Crystal record: Ba4NiBiO8 (Cmmm)

Ba4NiBiO8 was modelled from Ba4NiSbO8 (Cmmm; itself a constructed crystal) by replacing Sb by Bi.

The geometry is from r2SCAN (VASP, 520 eV cutoff) under symmetry constraints. Values from PBEsol (VASP) and the machine-learned potential SevenNet-0 follow a separate relaxation.

Computing times, on virtual CPUs of a shared Intel Xeon server
Method | k-points | One run
r2SCAN (VASP) | 6×6×5 | not given
r2SCAN (GPAW) | 6×6×5 | 9.4 min on 8 CPUs
PBEsol (VASP) | 6×6×5 | not given
TASK (VASP) | 6×6×5 | not given
SevenNet-0 | n/a | under 1 s on 1 CPU
PBEsol+DMFT (w2dynamics) | 6×6×6 | not given
One run is the wall time to compute the 14-atom cell from scratch, at fixed geometry with those k-points, plus any analysis of its bands, orbitals and charges, which differs between methods. DMFT's k-points and times are for primitive cells, which can have fewer atoms, and one run covers its bands and all the iterations of its loop.

The properties listed below are for a state with no moment on Ni. The density of states is a broadened average over interpolated bands, and can be 20% or more from the value at the Fermi level itself.

Method | Formation energy (eV/atom) | Volume per atom (Å³) | Bulk modulus (GPa) | Density of states within 0.4 eV of E_F (states/eV per atom)
r2SCAN | −2.225 | 16.02 | n/a | 0.14
PBEsol | −2.087 | 15.65 | n/a | 0.23
SevenNet-0 | n/a | 17.16 | 68 | n/a

It has no band gap in r2SCAN, and the states at the Fermi level are mainly Ni d and O p. Dynamical mean-field theory (PBEsol+DMFT in w2dynamics; U = 8.9 eV and J = 0.93 eV on Ni d; a static U of 8 eV on O p) describes the paramagnet at 600 K. Such results depend on U and J, and some true Mott insulators stay metals. The paramagnet is a metal whose quasiparticles are damped, so its mass enhancement is rough. It has a mass enhancement of 2.2 and no large unscreened d moment.

At 0 K, SevenNet-0 finds no imaginary vibration in a supercell of 28 atoms.

The crystal is orthorhombic (Cmmm). Its primitive cell in POSCAR format:
Ba4NiBiO8
1.0
2.9091 -6.6444 0
2.9091 6.6444 0
0 0 5.8008
O Ni Bi Ba
8 1 1 4
Direct
0.8523 0.1477 0
0.1477 0.8523 0
0.662 0.338 0.5
0.338 0.662 0.5
0.241 0.241 0.2382
0.759 0.759 0.7618
0.759 0.759 0.2382
0.241 0.241 0.7618
0 0 0
0.5 0.5 0.5
0.6474 0.3526 0
0.3526 0.6474 0
0.8583 0.1417 0.5
0.1417 0.8583 0.5